Relaxed structures: C2/c LiTa3O8(110) on Pm-3m BaSnO3(110)

2 cells of LiTa3O8(110) on 3 of BaSnO3(110), with [1-10] along [1-11]; the film is strained by +0.5% and −3.8% in the plane and +1.4% along its normal. The learned potential PET-MAD placed the film on the substrate, for up to three pairs of terminations. DFT then relaxed up to 6 Å on each side of the interface, with the rest of the substrate held and the rest of the film rigid, and the same atoms of each slab alone.

The interface (21 Ba, 12 Li, 159 O, 21 Sn and 36 Ta atoms), relaxed in r2SCAN+rVV10:
249
Lattice="4.1233 5.8312 0 -8.2465 5.8312 0 0 0 57.6" pbc="T T F"
O -6.184 4.471 7.265
O -2.061 4.47 7.265
O 2.063 4.471 7.265
Ba -4.122 5.684 8.273
Ba 0.001 5.684 8.273
Ba -4.122 11.515 8.273
O 0.001 2.621 8.417
O -4.122 8.452 8.417
O 0.001 8.452 8.417
Sn -2.06 2.974 8.514
Sn 2.063 2.974 8.514
Sn -2.06 8.805 8.514
O -6.185 7.136 9.713
O -2.061 7.136 9.713
O 2.062 7.136 9.713
O -2.065 4.23 10.085
O 2.058 4.23 10.085
O -2.065 10.061 10.085
O -0.001 0.017 11.344
Sn -6.185 5.826 11.348
O -4.124 5.848 11.344
Sn -2.062 5.826 11.348
O -0.001 5.848 11.344
Sn 2.061 5.826 11.348
Ba -0.002 2.889 11.395
Ba -4.126 8.72 11.395
Ba -0.003 8.72 11.395
O -2.062 1.458 12.817
O -6.185 4.373 12.817
O -2.062 4.373 12.817
O 2.062 4.373 12.817
O -6.185 7.289 12.817
O -2.062 7.289 12.817
Ba 0 0 14.275
O -4.123 2.916 14.275
Sn -2.062 2.916 14.275
O 0 2.916 14.275
Sn 2.062 2.916 14.275
Ba -4.123 5.831 14.275
Ba 0 5.831 14.275
O -4.123 8.747 14.275
Sn -2.062 8.747 14.275
O -2.062 1.458 15.733
O -6.185 4.373 15.733
O -2.062 4.373 15.733
O 2.062 4.373 15.733
O -6.185 7.289 15.733
O -2.062 7.289 15.733
O 0 0 17.19
Ba -4.123 2.916 17.19
Ba 0 2.916 17.19
Sn -6.185 5.831 17.19
O -4.123 5.831 17.19
Sn -2.062 5.831 17.19
O 0 5.831 17.19
Sn 2.062 5.831 17.19
Ba -4.123 8.747 17.19
O -2.062 1.458 18.648
O -6.185 4.373 18.648
O -2.062 4.373 18.648
O 2.062 4.373 18.648
O -6.185 7.289 18.648
O -2.062 7.289 18.648
Ba 0 0 20.106
O -4.123 2.916 20.106
Sn -2.062 2.916 20.106
O 0 2.916 20.106
Sn 2.062 2.916 20.106
Ba -4.123 5.831 20.106
Ba 0 5.831 20.106
O -4.123 8.747 20.106
Sn -2.062 8.747 20.106
O -2.062 1.458 21.564
O -6.185 4.373 21.564
O -2.062 4.373 21.564
O 2.062 4.373 21.564
O -6.185 7.289 21.564
O -2.062 7.289 21.564
Ba -0.014 2.881 23.031
Sn -6.199 5.826 23.011
O 0.01 5.844 22.998
O 4.112 5.828 23
O -4.119 5.853 23.041
Sn -2.053 5.853 23.005
Ba 0.001 8.738 22.98
Ba -4.123 8.76 23.006
Sn 2.072 5.8 23.062
O -2.064 10.108 24.273
O 1.931 4.223 24.398
O -1.999 7.331 24.404
O -2.003 4.438 24.561
O 2.126 7.189 24.647
O -6.28 7.137 24.651
O 0.095 8.62 25.777
O -4.157 8.678 25.753
Sn -2.009 8.834 25.836
Ba -4.063 5.888 25.892
Ba -0.016 5.867 25.862
Sn -2.074 2.993 25.98
Sn -6.202 8.667 25.963
O -0.088 2.799 26.103
Ba -3.97 11.532 26.216
O -5.875 4.592 26.968
O 2.05 4.477 27.08
O -2.052 7.195 27.098
O -2.298 4.162 27.82
O -6.411 7.549 27.927
O 0.856 6.471 28.307
O -3.495 9.219 28.417
Li -4.917 4.602 28.63
Ta -2.539 7.676 28.836
Ta 1.639 4.828 28.872
O 3.48 5.733 28.991
O -4.101 6.591 28.96
Li -0.343 1.853 29.096
O 0.04 3.849 29.054
O -0.748 8.605 29.063
Ta -1.77 4.307 29.72
Ta -5.809 7.294 29.744
O -6.237 5.373 29.814
O -1.38 6.237 29.782
O -2.049 2.374 29.884
O -5.558 9.258 29.92
Ta 0.361 7.451 30.033
Ta -3.739 10.332 30.057
O 0.732 1.748 30.694
O -3.42 4.631 30.692
O 1.235 5.698 30.719
O -2.892 8.569 30.735
O -0.85 4.006 31.631
O -4.939 6.935 31.629
O -0.298 7.933 31.735
O -4.415 10.883 31.735
Ta -0.018 2.366 32.391
Ta -4.14 5.269 32.388
O -5.773 4.357 32.527
Ta 2.025 5.366 32.478
Ta -2.098 8.269 32.486
O -1.644 1.442 32.559
O 1.798 3.437 32.645
O -2.322 6.341 32.628
O -3.037 4.053 33.45
O 0.375 5.835 33.371
O -7.16 6.968 33.45
O -3.748 8.75 33.371
Li 0.812 7.915 33.723
Li -3.312 10.831 33.723
Ta -1.283 4.954 33.793
Ta -5.407 7.87 33.793
O -0.44 3.321 34.175
O -4.564 6.236 34.175
O 2.917 5.278 34.256
O -1.207 8.194 34.256
O -1.7 5.569 35.493
O -5.824 8.485 35.493
O 1.658 7.529 35.574
O -2.466 10.444 35.574
Li 0.401 2.933 36.03
Li -3.722 5.849 36.03
Ta 2.5 5.894 35.957
Ta -1.623 8.81 35.957
O 0.132 0.964 36.298
O -3.991 3.879 36.298
O 0.842 5.014 36.378
O -3.281 7.929 36.378
O -0.566 7.42 37.113
O -4.689 10.336 37.113
O -1.229 3.58 37.198
O -5.352 6.496 37.198
Ta -2.883 2.707 37.304
Ta -0.796 5.495 37.343
Ta -7.006 5.623 37.304
Ta -4.919 8.41 37.343
O 2.099 6.803 38.032
O -2.024 9.719 38.032
O 1.543 2.909 38.108
O -2.58 5.824 38.108
O -3.56 3.231 39.015
O -7.683 6.147 39.015
O 0.007 5.172 39.091
O -4.117 8.088 39.091
Ta 0.864 3.436 39.818
Ta -3.259 6.352 39.818
Ta 2.903 6.477 39.778
Ta -1.22 9.393 39.778
O -0.786 2.562 39.925
O -4.91 5.478 39.925
O 2.672 4.554 40.009
O -1.451 7.469 40.009
O 1.264 6.96 40.743
O -2.859 9.876 40.743
O -2.148 5.178 40.822
O -6.271 8.094 40.822
Li -2.422 3.21 41.095
Li -6.546 6.126 41.095
Ta -0.394 6.08 41.165
Ta -4.518 8.995 41.165
O 0.449 4.446 41.547
O -3.674 7.362 41.547
O -0.318 0.573 41.628
O -4.441 3.489 41.628
O -1.576 2.823 42.946
O -5.7 5.739 42.946
O -0.811 6.695 42.865
O -4.934 9.611 42.865
Ta -0.734 1.189 43.329
Ta -4.857 4.105 43.329
Li 1.29 4.059 43.401
Li -2.833 6.974 43.401
O 1.021 2.089 43.67
O -3.102 5.005 43.67
O 1.731 6.139 43.75
O -2.392 9.055 43.75
O -3.793 2.728 44.525
O -7.916 5.643 44.525
Ta -1.997 3.864 44.647
O -0.324 4.676 44.592
Ta -6.121 6.78 44.647
O -4.447 7.592 44.592
Ta 0.121 6.604 44.808
Ta -4.002 9.52 44.808
O -1.15 2.077 45.337
O -5.273 4.992 45.337
O 2.525 3.995 45.606
O -1.598 6.91 45.606
O -2.604 4.295 46.442
O 1.054 6.208 46.427
O -6.727 7.211 46.442
O -3.069 9.124 46.427
Ta -0.393 1.693 46.984
Ta -4.516 4.609 46.984
Ta 1.867 4.528 47.402
Ta -2.256 7.443 47.402
O 0.302 3.45 47.457
O 3.709 5.692 47.532
O -3.821 6.366 47.457
O -0.415 8.607 47.532
Li -1.336 4.31 48.089
Li -5.46 7.225 48.089
O -1.767 2.222 48.179
O -5.89 5.138 48.179
O -1.115 6.255 48.325
O -5.238 9.17 48.325
Ta 0.624 7.247 48.763
Ta -3.5 10.163 48.763
O 1.411 5.516 48.966
O -2.712 8.431 48.966
O 0.429 7.953 50.318
O -3.694 10.869 50.318

The strained slab of C2/c LiTa3O8(110) alone (12 Li, 96 O and 36 Ta atoms), relaxed in r2SCAN+rVV10:
144
Lattice="4.1233 5.8312 0 -8.2465 5.8312 0 0 0 38.4" pbc="T T F"
O 1.731 4.051 7.435
O -2.392 6.966 7.435
O 0.696 6.447 8.799
O -3.428 9.363 8.799
Ta 1.502 4.726 8.995
Ta -2.621 7.641 8.995
O 3.238 5.705 9.46
O -0.886 8.62 9.46
O -0.229 3.896 9.573
O -4.352 6.812 9.573
Li -0.669 1.815 9.652
Li -4.792 4.731 9.653
O -1.589 6.259 10.225
O -5.713 9.174 10.225
O -2.302 2.662 10.315
O -6.425 5.577 10.315
Ta 0.251 7.424 10.382
Ta -3.873 10.34 10.382
Ta -1.609 4.422 10.763
Ta -5.732 7.337 10.763
O 0.602 1.827 11.326
O -3.521 4.743 11.326
O 1.064 5.75 11.344
O -3.06 8.665 11.344
O -0.414 7.956 12.167
O -4.537 10.872 12.167
O -0.866 4.055 12.418
O -4.99 6.97 12.418
Ta 1.998 5.371 12.975
Ta -2.126 8.287 12.975
Ta -0.003 2.274 13.114
Ta -4.126 5.19 13.114
O -1.682 1.463 13.173
O 1.779 3.412 13.249
O -5.805 4.379 13.173
O -2.345 6.327 13.249
O 0.38 5.822 14.017
O -3.744 8.738 14.017
O -3.033 4.04 14.096
O -7.156 6.956 14.096
Ta -1.279 4.942 14.439
Ta -5.402 7.858 14.439
Li 0.816 7.903 14.37
Li -3.307 10.819 14.37
O -0.436 3.308 14.822
O -4.559 6.224 14.822
O 2.921 5.266 14.903
O -1.202 8.182 14.903
O -1.696 5.557 16.14
O -5.819 8.473 16.14
O 1.662 7.516 16.221
O -2.461 10.432 16.221
Ta 2.505 5.882 16.603
Ta -1.619 8.798 16.603
Li 0.405 2.921 16.676
Li -3.718 5.836 16.676
O 0.137 0.951 16.945
O -3.987 3.867 16.945
O 0.847 5.001 17.024
O -3.277 7.917 17.024
O -1.224 3.568 17.844
O -5.348 6.483 17.844
O -0.562 7.408 17.759
O -4.685 10.323 17.759
Ta -2.878 2.695 17.95
Ta -0.792 5.482 17.989
Ta -7.002 5.611 17.95
Ta -4.915 8.398 17.989
O 2.103 6.791 18.679
O -2.02 9.707 18.679
O 1.548 2.896 18.754
O -2.576 5.812 18.754
O -3.556 3.219 19.661
O 0.011 5.16 19.737
O -7.679 6.134 19.661
O -4.112 8.076 19.737
Ta 2.908 6.465 20.424
Ta -1.215 9.38 20.424
Ta 0.869 3.424 20.464
Ta -3.255 6.339 20.464
O -0.782 2.55 20.571
O -4.905 5.465 20.571
O 2.676 4.541 20.655
O -1.447 7.457 20.655
O 1.269 6.948 21.389
O -2.854 9.864 21.389
O -2.143 5.166 21.468
O -6.267 8.082 21.468
Li -2.418 3.198 21.741
Li -6.541 6.113 21.741
Ta -0.39 6.068 21.811
Ta -4.513 8.983 21.811
O 0.453 4.434 22.194
O -3.67 7.35 22.194
O -0.313 0.561 22.275
O -4.436 3.476 22.275
O -0.807 6.683 23.511
O -4.93 9.598 23.511
O -1.572 2.811 23.592
O -5.695 5.726 23.592
Ta -0.729 1.177 23.975
Li 1.295 4.046 24.048
Ta -4.853 4.092 23.975
Li -2.829 6.962 24.048
O 1.026 2.077 24.317
O -3.097 4.993 24.317
O 1.736 6.127 24.396
O -2.388 9.043 24.396
O -3.789 2.715 25.172
O -0.32 4.664 25.238
O -7.912 5.631 25.172
O -4.443 7.579 25.238
Ta -1.993 3.852 25.294
Ta -6.116 6.767 25.294
Ta 0.126 6.592 25.454
Ta -3.998 9.508 25.454
O -1.146 2.064 25.983
O -5.269 4.98 25.983
O 2.53 3.982 26.253
O -1.593 6.898 26.253
O -2.6 4.283 27.088
O 1.058 6.196 27.073
O -6.723 7.198 27.088
O -3.065 9.111 27.073
Ta -0.388 1.681 27.631
Ta -4.512 4.596 27.631
Ta 1.872 4.515 28.049
Ta -2.252 7.431 28.049
O 0.306 3.438 28.103
O -3.817 6.354 28.103
O 3.713 5.68 28.179
O -0.41 8.595 28.179
Li -1.332 4.298 28.736
Li -5.455 7.213 28.736
O -1.763 2.21 28.825
O -5.886 5.126 28.825
O -1.11 6.242 28.971
O -5.233 9.158 28.971
Ta 0.628 7.235 29.41
Ta -3.495 10.151 29.41
O 1.415 5.503 29.613
O -2.708 8.419 29.613
O 0.434 7.941 30.964
O -3.689 10.856 30.964

The interface (21 Ba, 12 Li, 159 O, 21 Sn and 36 Ta atoms), relaxed in r2SCAN+rVV10:
249
Lattice="4.1233 5.8312 0 -8.2465 5.8312 0 0 0 57.6" pbc="T T F"
O -6.184 4.471 6.924
O -2.061 4.47 6.924
O 2.063 4.471 6.924
Ba -4.122 5.684 7.933
Ba 0.001 5.684 7.933
Ba -4.122 11.515 7.933
O 0.001 2.621 8.076
O -4.122 8.452 8.076
O 0.001 8.452 8.076
Sn -2.06 2.974 8.173
Sn 2.063 2.974 8.173
Sn -2.06 8.805 8.173
O -6.185 7.136 9.372
O -2.061 7.136 9.372
O 2.062 7.136 9.372
O -2.065 4.23 9.745
O 2.058 4.23 9.745
O -2.065 10.061 9.745
O -0.001 0.017 11.003
Sn -6.185 5.826 11.008
O -4.124 5.848 11.003
Sn -2.062 5.826 11.008
O -0.001 5.848 11.003
Sn 2.061 5.826 11.008
Ba -0.002 2.889 11.054
Ba -4.126 8.72 11.054
Ba -0.003 8.72 11.054
O -2.062 1.458 12.476
O -6.185 4.373 12.476
O -2.062 4.373 12.476
O 2.062 4.373 12.476
O -6.185 7.289 12.476
O -2.062 7.289 12.476
Ba 0 0 13.934
O -4.123 2.916 13.934
Sn -2.062 2.916 13.934
O 0 2.916 13.934
Sn 2.062 2.916 13.934
Ba -4.123 5.831 13.934
Ba 0 5.831 13.934
O -4.123 8.747 13.934
Sn -2.062 8.747 13.934
O -2.062 1.458 15.392
O -6.185 4.373 15.392
O -2.062 4.373 15.392
O 2.062 4.373 15.392
O -6.185 7.289 15.392
O -2.062 7.289 15.392
O 0 0 16.85
Ba -4.123 2.916 16.85
Ba 0 2.916 16.85
Sn -6.185 5.831 16.85
O -4.123 5.831 16.85
Sn -2.062 5.831 16.85
O 0 5.831 16.85
Sn 2.062 5.831 16.85
Ba -4.123 8.747 16.85
O -2.062 1.458 18.308
O -6.185 4.373 18.308
O -2.062 4.373 18.308
O 2.062 4.373 18.308
O -6.185 7.289 18.308
O -2.062 7.289 18.308
Ba 0 0 19.765
O -4.123 2.916 19.765
Sn -2.062 2.916 19.765
O 0 2.916 19.765
Sn 2.062 2.916 19.765
Ba -4.123 5.831 19.765
Ba 0 5.831 19.765
O -4.123 8.747 19.765
Sn -2.062 8.747 19.765
O -2.062 1.458 21.223
O -6.185 4.373 21.223
O -2.062 4.373 21.223
O 2.062 4.373 21.223
O -6.185 7.289 21.223
O -2.062 7.289 21.223
Ba -0.036 2.932 22.624
O 0.007 5.796 22.605
Ba -4.096 8.737 22.601
O 0.01 0.079 22.654
Sn -6.197 5.834 22.678
Sn -2.042 5.813 22.699
Sn 2.054 5.837 22.709
O -4.142 5.854 22.666
Ba -0.003 8.691 22.663
O -2.189 4.211 23.92
O 2.301 4.316 24.057
O -2.143 10.188 24.098
O -2.115 7.247 24.204
O -6.083 7.176 24.298
O 2 7.169 24.258
O 0.012 2.812 25.382
Sn -2.033 2.933 25.503
Sn 2.019 2.942 25.455
Sn -2.044 8.811 25.531
Ba -4.053 5.825 25.577
O -0.071 8.676 25.716
Ba 3.978 5.783 25.858
O -3.992 8.534 25.964
O -2.169 4.497 26.68
Ba 0.035 5.603 26.785
O -6.083 4.518 26.96
O 2.091 3.966 27.066
O -1.87 1.647 27.176
Li -3.702 3.786 27.567
Li -4.557 8.971 28.009
O -4.212 5.448 28.477
O -0.106 7.918 28.488
O -4.059 10.834 28.492
Ta -6.199 4.872 28.853
Ta -2.385 1.836 28.979
O -6.442 6.791 29.015
O -2.602 8.735 29.064
O 1.52 5.71 29.167
O -2.227 3.677 29.312
O -1.639 6.17 29.847
O -5.635 9.084 29.936
O -0.662 1.374 29.95
Ta -3.213 5.143 30.147
Ta 3.051 5.079 30.099
Ta -1.275 7.981 30.191
O -4.953 4.126 30.316
Ta 1.105 2.136 30.372
O 0.675 7.66 30.918
O -3.297 10.719 30.909
O 0.131 3.686 30.971
O -4.129 6.634 31.018
O 2.283 5.545 31.825
O -2.048 8.299 31.926
O -2.546 4.426 31.954
O -6.648 7.283 32.008
Ta -2.791 9.985 32.646
Ta -0.666 4.135 32.669
Ta 1.309 7.018 32.65
O -0.34 5.976 32.794
Ta -4.687 7.118 32.758
O -4.511 8.976 32.785
O -1.067 2.073 32.881
O -5.205 5.007 32.931
O 0.322 8.434 33.624
O -3.801 11.349 33.624
O 0.865 3.498 33.703
O -3.258 6.414 33.703
Ta 0.599 1.544 34.046
Li 2.629 4.413 33.976
Ta -3.524 4.46 34.046
Li -1.494 7.329 33.976
O -1.703 4.209 34.428
O -5.826 7.125 34.428
O 1.694 6.223 34.509
O -2.43 9.139 34.509
O -0.12 1.732 35.746
O -4.243 4.648 35.746
O -0.847 6.66 35.827
O -4.971 9.575 35.827
Ta 0.974 6.41 36.21
Ta -3.149 9.326 36.21
Li -1.057 3.545 36.283
Li -5.18 6.461 36.283
O -2.871 2.436 36.631
O 0.71 4.455 36.551
O -6.995 5.351 36.631
O -3.413 7.371 36.551
O 2.637 5.877 37.366
O -1.486 8.793 37.366
O -2.21 4.866 37.451
O -6.333 7.782 37.451
Ta 0.252 0.905 37.596
Ta -3.871 3.82 37.596
Ta 2.185 3.801 37.557
Ta -1.939 6.717 37.557
O -0.017 6.486 38.285
O -4.14 9.401 38.285
O -0.653 2.477 38.361
O -4.776 5.392 38.361
O -3.299 3.171 39.344
O 1.465 4.265 39.267
O -7.423 6.086 39.344
O -2.658 7.18 39.267
Ta 0.559 5.836 40.031
Ta -3.564 8.752 40.031
Ta -1.377 2.941 40.071
Ta -5.5 5.857 40.071
O -1.103 4.788 40.178
O -5.226 7.704 40.178
O 2.295 6.695 40.262
O -1.828 9.611 40.262
O -0.443 7.22 40.996
O -4.566 10.136 40.996
O 0.1 2.284 41.074
O -4.023 5.2 41.074
Li 1.864 3.199 41.348
Li -2.259 6.115 41.348
Ta -0.166 0.331 41.418
Ta -4.289 3.246 41.418
O -2.468 2.996 41.8
O -6.591 5.912 41.8
O 0.929 5.01 41.881
O -3.194 7.925 41.881
O 3.239 6.35 43.118
O -0.884 9.265 43.118
O -1.612 5.446 43.199
O -5.736 8.362 43.199
Ta 0.209 5.197 43.582
Ta -3.914 8.112 43.582
Li -1.822 2.332 43.655
Li -5.945 5.247 43.655
O -0.055 3.242 43.923
O -4.178 6.157 43.923
O 0.487 7.054 44.003
O -3.636 9.969 44.003
O 1.877 4.665 44.748
O -2.246 7.58 44.748
Ta 1.387 2.577 44.911
O -2.956 3.635 44.851
Ta -2.736 5.493 44.911
O -7.08 6.551 44.851
Ta 3.639 5.483 45.043
Ta -0.485 8.399 45.043
O -0.775 5.3 45.607
O -4.898 8.215 45.607
O -1.374 1.19 45.853
O -5.497 4.105 45.853
O 0.766 3.062 46.623
O -3.357 5.977 46.623
O 0.148 7.696 46.737
O -3.975 10.612 46.737
Ta -0.219 4.663 47.265
Ta -4.342 7.579 47.265
Ta -2.082 1.638 47.592
Ta -6.205 4.554 47.592
O -1.588 3.428 47.726
O -5.712 6.344 47.726
O 1.53 5.313 47.787
O -2.593 8.228 47.787
O -1.041 5.846 48.505
O -5.164 8.762 48.505
O -0.681 0.921 48.602
O -4.804 3.836 48.602
Ta 3.183 4.817 48.951
Ta -0.94 7.733 48.951
O 0.941 7.547 49.29
O -3.182 10.462 49.29
O 2.461 4.969 50.576
O -1.663 7.885 50.576
Li 1.613 6.566 50.677
Li -2.51 9.482 50.677

The strained slab of C2/c LiTa3O8(110) alone (12 Li, 96 O and 36 Ta atoms), relaxed in r2SCAN+rVV10:
144
Lattice="4.1233 5.8312 0 -8.2465 5.8312 0 0 0 38.4" pbc="T T F"
Li -0.573 8.992 7.293
O -1.714 1.747 7.459
O -5.71 4.653 7.455
Li 2.756 5.725 7.562
O -0.132 7.932 8.746
O -4.242 10.824 8.726
Ta -6.489 4.812 9.048
Ta -2.374 1.926 9.101
O 1.555 5.776 9.342
O -2.274 3.82 9.498
O -6.381 6.694 9.525
O -2.644 8.722 9.453
O -0.714 1.407 10.247
O -4.844 4.329 10.243
O -1.711 6.219 10.318
O -5.833 9.13 10.309
Ta 2.927 5.083 10.447
Ta -1.233 8.014 10.438
Ta 1.045 2.056 10.746
Ta -3.095 4.993 10.754
O 0.678 7.768 11.281
O -3.456 10.69 11.296
O 0.048 3.658 11.397
O -4.078 6.589 11.399
O 2.177 5.542 12.156
O -1.931 8.458 12.184
O -2.548 4.343 12.407
O -6.668 7.259 12.411
Ta 1.277 7.062 12.992
Ta -2.837 9.973 13
Ta -0.585 4.131 13.104
Ta -4.71 7.054 13.113
O -0.366 5.996 13.168
O -4.491 8.916 13.173
O -1.08 2.06 13.284
O -5.2 4.98 13.284
O 0.319 8.421 14.023
O -3.804 11.336 14.023
O 0.862 3.485 14.102
O -3.261 6.401 14.102
Ta 0.596 1.531 14.445
Ta -3.527 4.447 14.445
Li 2.626 4.4 14.376
Li -1.497 7.316 14.376
O -1.706 4.197 14.828
O -5.829 7.112 14.828
O 1.691 6.21 14.909
O -2.433 9.126 14.909
O -0.123 1.719 16.145
O -4.246 4.635 16.145
O -0.85 6.647 16.226
O -4.974 9.563 16.226
Ta 0.971 6.397 16.609
Ta -3.152 9.313 16.609
Li -1.06 3.533 16.682
Li -5.183 6.448 16.682
O -2.874 2.423 17.03
O 0.707 4.442 16.951
O -6.998 5.339 17.03
O -3.416 7.358 16.951
O 2.634 5.864 17.765
O -1.489 8.78 17.765
O -2.213 4.854 17.85
O -6.336 7.769 17.85
Ta 0.249 0.892 17.995
Ta -3.874 3.807 17.995
Ta 2.182 3.788 17.956
Ta -1.942 6.704 17.956
O -0.02 6.473 18.685
O -4.143 9.389 18.685
O -0.656 2.464 18.76
O -4.779 5.379 18.76
O -3.303 3.158 19.743
O 1.462 4.252 19.667
O -7.426 6.074 19.743
O -2.661 7.168 19.667
Ta 0.556 5.823 20.43
Ta -3.567 8.739 20.43
Ta -1.38 2.928 20.47
Ta -5.503 5.844 20.47
O -1.106 4.776 20.577
O -5.229 7.691 20.577
O 2.292 6.683 20.662
O -1.831 9.598 20.662
O -0.446 7.207 21.395
O -4.569 10.123 21.395
O 0.097 2.272 21.474
O -4.026 5.187 21.474
Li 1.861 3.187 21.747
Li -2.262 6.102 21.747
Ta -0.169 0.318 21.817
Ta -4.292 3.233 21.817
O -2.471 2.983 22.2
O -6.594 5.899 22.2
O 0.926 4.997 22.281
O -3.197 7.912 22.281
O 3.236 6.337 23.517
O -0.887 9.253 23.517
O -1.615 5.434 23.598
O -5.739 8.349 23.598
Ta 0.206 5.184 23.981
Ta -3.917 8.1 23.981
Li -1.825 2.319 24.054
Li -5.948 5.235 24.054
O -0.058 3.229 24.323
O -4.181 6.145 24.323
O 0.484 7.041 24.402
O -3.639 9.957 24.402
O 1.874 4.652 25.148
O -2.249 7.568 25.148
Ta 1.384 2.564 25.311
O -2.959 3.622 25.25
Ta -2.739 5.48 25.311
O -7.083 6.538 25.25
Ta 3.636 5.47 25.442
Ta -0.488 8.386 25.442
O -0.778 5.287 26.006
O -4.902 8.203 26.006
O -1.377 1.177 26.252
O -5.5 4.093 26.252
O 0.763 3.049 27.023
O -3.361 5.965 27.023
O 0.145 7.683 27.136
O -3.978 10.599 27.136
Ta -0.222 4.651 27.664
Ta -4.345 7.566 27.664
Ta -2.085 1.625 27.991
Ta -6.208 4.541 27.991
O -1.591 3.416 28.125
O -5.715 6.331 28.125
O 1.527 5.3 28.186
O -2.596 8.216 28.186
O -1.044 5.834 28.905
O -5.167 8.749 28.905
O -0.684 0.908 29.002
O -4.807 3.824 29.002
Ta 3.18 4.804 29.351
Ta -0.943 7.72 29.351
O 0.938 7.534 29.69
O -3.185 10.45 29.69
O 2.458 4.957 30.975
O -1.666 7.872 30.975
Li 1.61 6.554 31.076
Li -2.513 9.469 31.076
